Relaxed structures: Fm-3m SrF2(110) on Amm2 BaTiO3(100)

2 cells of SrF2(110) on 3 of BaTiO3(100), with [1-10] along [011]; the film is strained by +4.3% and −1.7% in the plane and −1.0% along its normal. The learned potential PET-MAD placed the film on the substrate, for up to three pairs of terminations. DFT then relaxed up to 6 Å on each side of the interface, with the rest of the substrate held and the rest of the film rigid, and the same atoms of each slab alone.

The interface (15 Ba, 36 F, 45 O, 18 Sr and 15 Ti atoms), relaxed in r2SCAN+rVV10:
129
Lattice="4.0134 0 0 0.0317 12.0401 0 0 0 50.4" pbc="T T F"
O 2.067 2.065 7.135
O 2.078 6.078 7.135
O 2.089 10.091 7.135
Ba 0.015 4.011 7.182
Ba 0.026 8.024 7.182
Ba 0.036 12.038 7.182
O 2.048 0.068 9.041
O 0.071 2.046 9.041
Ti 1.984 1.973 9.027
O 2.058 4.082 9.041
Ti 1.995 5.987 9.027
O 0.082 6.06 9.041
O 2.069 8.095 9.041
Ti 2.005 10 9.027
O 0.092 10.073 9.041
Ba 0.006 0.003 11.078
O 2.067 2.062 11.07
Ba 0.017 4.017 11.078
O 2.077 6.075 11.07
Ba 0.027 8.03 11.078
O 2.088 10.089 11.07
O 2.055 0.081 13.04
Ti 1.97 1.965 13.04
O 0.087 2.055 13.04
O 2.066 4.095 13.04
Ti 1.981 5.979 13.04
O 0.097 6.069 13.04
O 2.077 8.108 13.04
Ti 1.992 9.992 13.04
O 0.108 10.082 13.04
Ba 0.005 0.005 15.026
O 2.067 2.062 15.026
Ba 0.016 4.019 15.026
O 2.078 6.075 15.026
Ba 0.026 8.032 15.026
O 2.088 10.088 15.026
O 2.055 0.081 17.012
Ti 1.97 1.965 17.012
O 0.087 2.055 17.012
O 2.066 4.095 17.012
Ti 1.981 5.979 17.012
O 0.097 6.069 17.012
O 2.077 8.108 17.012
Ti 1.992 9.992 17.012
O 0.108 10.082 17.012
Ba 0.005 0.005 18.997
O 2.067 2.062 18.997
Ba 0.016 4.019 18.997
O 2.078 6.075 18.997
Ba 0.026 8.032 18.997
O 2.088 10.088 18.997
O 2.061 0.066 20.978
Ti 1.96 1.933 20.964
O 0.095 2.039 20.957
O 2.066 4.12 20.967
Ti 1.969 5.984 20.969
O 0.111 6.089 20.984
O 2.088 8.126 20.994
Ti 1.979 9.98 20.995
O 0.122 10.076 21.009
O 2.071 2.06 22.908
Ba 0.013 4.006 22.927
O 2.09 6.101 22.965
O 2.084 10.078 23.05
Ba 0.037 12.025 23.008
Ba 0.028 8.044 23.067
Ti 1.942 2.028 24.844
O 2.075 4.052 24.767
O 2.091 0.191 24.923
O 0.114 2.059 24.907
Ti 1.971 5.828 24.867
O 0.129 6.062 24.935
Ti 1.983 9.977 25.011
O 2.099 8.17 25.072
O 0.144 10.177 25.106
Sr 0.031 0.335 26.843
F 2.097 5.719 26.849
F 2.081 2.006 26.88
F 2.109 10.725 26.964
Sr 0.058 7.247 27.216
F 2.067 8.189 27.817
F 0.067 2.378 28.92
Sr 2.077 3.872 28.891
F 0.073 5.426 28.937
F 0.079 11.467 29.08
Sr 2.079 9.928 29.348
F 0.069 8.587 29.409
F 2.067 2.472 31.018
F 2.079 5.332 31.017
Sr 0.057 0.986 31.072
Sr 0.073 6.865 31.121
F 2.079 8.343 31.249
F 2.092 11.542 31.179
F 0.061 2.411 33.131
Sr 2.072 3.916 33.131
F 0.069 5.421 33.131
F 0.077 8.431 33.131
Sr 2.087 9.936 33.131
F 0.085 11.441 33.131
Sr 0.057 0.906 35.153
F 2.068 2.411 35.153
F 2.075 5.421 35.153
Sr 0.073 6.926 35.153
F 2.083 8.431 35.153
F 2.091 11.441 35.153
F 0.061 2.411 37.175
Sr 2.072 3.916 37.175
F 0.069 5.421 37.175
F 0.077 8.431 37.175
Sr 2.087 9.936 37.175
F 0.085 11.441 37.175
Sr 0.057 0.905 39.171
F 2.067 2.417 39.208
F 2.078 5.413 39.208
Sr 0.073 6.926 39.171
F 2.083 8.437 39.208
F 2.094 11.433 39.208
F 0.062 2.411 41.191
F 0.068 5.42 41.192
F 0.078 8.431 41.191
F 0.084 11.44 41.192
Sr 2.07 3.916 41.298
Sr 2.086 9.936 41.298
Sr 0.058 0.905 43.073
Sr 0.074 6.925 43.073
F 2.068 2.304 43.225
F 2.081 5.527 43.231
F 2.084 8.324 43.225
F 2.097 11.547 43.231

The strained slab of Fm-3m SrF2(110) alone (36 F and 18 Sr atoms), relaxed in r2SCAN+rVV10:
54
Lattice="4.0134 0 0 0.0317 12.0401 0 0 0 30.24" pbc="T T F"
F 2.068 2.277 7.049
F 2.082 5.501 7.042
F 2.086 8.299 7.047
F 2.098 11.521 7.042
Sr 0.06 0.878 7.201
Sr 0.075 6.899 7.199
Sr 2.074 3.889 8.97
Sr 2.088 9.909 8.969
F 0.065 2.385 9.082
F 0.071 5.394 9.082
F 0.082 8.407 9.081
F 0.086 11.413 9.08
Sr 0.058 0.877 11.104
F 2.069 2.389 11.067
F 2.079 5.386 11.066
Sr 0.075 6.898 11.104
F 2.086 8.406 11.067
F 2.094 11.406 11.066
F 0.063 2.383 13.098
Sr 2.074 3.888 13.098
F 0.071 5.393 13.098
F 0.079 8.403 13.098
Sr 2.089 9.908 13.098
F 0.087 11.413 13.098
Sr 0.059 0.878 15.12
F 2.07 2.383 15.12
F 2.078 5.393 15.12
Sr 0.075 6.898 15.12
F 2.086 8.403 15.12
F 2.093 11.413 15.12
F 0.063 2.383 17.142
Sr 2.074 3.888 17.142
F 0.071 5.393 17.142
F 0.079 8.403 17.142
Sr 2.089 9.908 17.142
F 0.087 11.413 17.142
Sr 0.059 0.877 19.138
Sr 0.075 6.898 19.138
F 2.069 2.389 19.175
F 2.08 5.385 19.175
F 2.085 8.409 19.175
F 2.096 11.405 19.175
F 0.064 2.384 21.158
F 0.07 5.392 21.159
F 0.08 8.404 21.158
F 0.086 11.412 21.159
Sr 2.072 3.888 21.265
Sr 2.088 9.908 21.265
Sr 0.06 0.877 23.04
Sr 0.076 6.897 23.04
F 2.07 2.276 23.192
F 2.083 5.499 23.198
F 2.086 8.296 23.192
F 2.099 11.519 23.198

The interface (15 Ba, 36 F, 45 O, 18 Sr and 15 Ti atoms), relaxed in r2SCAN+rVV10:
129
Lattice="4.0134 0 0 0.0317 12.0401 0 0 0 50.4" pbc="T T F"
O 2.101 0.146 6.928
O 0.157 2.097 6.927
O 2.112 4.159 6.928
O 0.167 6.111 6.927
O 2.122 8.173 6.928
O 0.178 10.124 6.927
Ti 1.956 1.95 7.048
Ti 1.967 5.963 7.048
Ti 1.977 9.977 7.048
Ba 0.008 0.006 8.845
Ba 0.019 4.019 8.845
Ba 0.029 8.033 8.845
O 2.075 2.068 8.927
O 2.085 6.081 8.927
O 2.096 10.095 8.927
O 2.066 0.1 10.914
Ti 1.951 1.947 10.93
O 0.108 2.064 10.914
O 2.077 4.114 10.914
Ti 1.962 5.961 10.93
O 0.118 6.078 10.914
O 2.088 8.127 10.914
Ti 1.972 9.974 10.93
O 0.129 10.091 10.914
Ba 0.005 0.005 12.895
O 2.067 2.062 12.895
Ba 0.016 4.019 12.895
O 2.078 6.075 12.895
Ba 0.026 8.032 12.895
O 2.088 10.088 12.895
O 2.055 0.081 14.88
Ti 1.97 1.965 14.88
O 0.087 2.055 14.88
O 2.066 4.095 14.88
Ti 1.981 5.979 14.88
O 0.097 6.069 14.88
O 2.077 8.108 14.88
Ti 1.992 9.992 14.88
O 0.108 10.082 14.88
Ba 0.005 0.005 16.866
O 2.067 2.062 16.866
Ba 0.016 4.019 16.866
O 2.078 6.075 16.866
Ba 0.026 8.032 16.866
O 2.088 10.088 16.866
O 2.055 0.081 18.852
Ti 1.97 1.965 18.852
O 0.087 2.055 18.852
O 2.066 4.095 18.852
Ti 1.981 5.979 18.852
O 0.097 6.069 18.852
O 2.077 8.108 18.852
Ti 1.992 9.992 18.852
O 0.108 10.082 18.852
Ba 0.019 3.992 20.8
O 2.081 6.086 20.785
Ba 0.029 8.057 20.8
Ba 0.004 0.007 20.854
O 2.063 2.024 20.861
O 2.084 10.117 20.854
O 0.074 6.055 22.736
O 2.059 4.076 22.78
Ti 2.014 5.98 22.774
O 2.069 8.114 22.79
O 0.089 2.037 22.892
Ti 1.967 1.969 22.912
Ti 1.987 10.004 22.905
O 0.109 10.091 22.895
O 2.06 0.072 22.976
Ba 0.027 4.13 24.628
O 2.067 6.076 24.648
Ba 0.036 7.927 24.628
Ba 0.001 -0.001 24.899
O 2.065 2.183 24.862
O 2.084 9.961 24.87
F 0.038 1.437 27.321
F 0.041 4.31 27.294
F 0.053 7.769 27.296
F 0.056 10.64 27.327
Sr 2.045 2.839 27.374
Sr 2.061 9.241 27.369
Sr 0.047 6.041 29.177
F 2.051 4.517 29.272
F 2.057 7.561 29.272
Sr 0.031 0.019 29.37
F 2.041 1.489 29.377
F 2.067 10.588 29.376
F 0.037 1.55 31.35
Sr 2.046 3.067 31.339
F 0.042 4.564 31.298
F 0.053 7.515 31.298
Sr 2.062 9.012 31.338
F 0.058 10.529 31.35
Sr 0.032 0.019 33.347
F 2.042 1.524 33.347
F 2.05 4.534 33.347
Sr 0.048 6.039 33.347
F 2.058 7.544 33.347
F 2.066 10.554 33.347
F 0.036 1.524 35.368
Sr 2.046 3.029 35.368
F 0.044 4.534 35.368
F 0.051 7.544 35.368
Sr 2.062 9.049 35.368
F 0.059 10.554 35.368
Sr 0.032 0.019 37.39
F 2.042 1.524 37.39
F 2.05 4.534 37.39
Sr 0.048 6.039 37.39
F 2.058 7.544 37.39
F 2.066 10.554 37.39
F 0.038 1.516 39.424
Sr 2.046 3.029 39.386
F 0.043 4.54 39.423
F 0.054 7.536 39.424
Sr 2.062 9.049 39.386
F 0.059 10.56 39.423
F 2.042 1.524 41.407
F 2.052 4.535 41.407
F 2.057 7.544 41.407
F 2.068 10.555 41.407
Sr 0.03 0.02 41.514
Sr 0.046 6.04 41.514
Sr 2.047 3.028 43.288
Sr 2.063 9.049 43.288
F 0.041 1.631 43.446
F 0.044 4.428 43.44
F 0.057 7.651 43.446
F 0.06 10.448 43.44
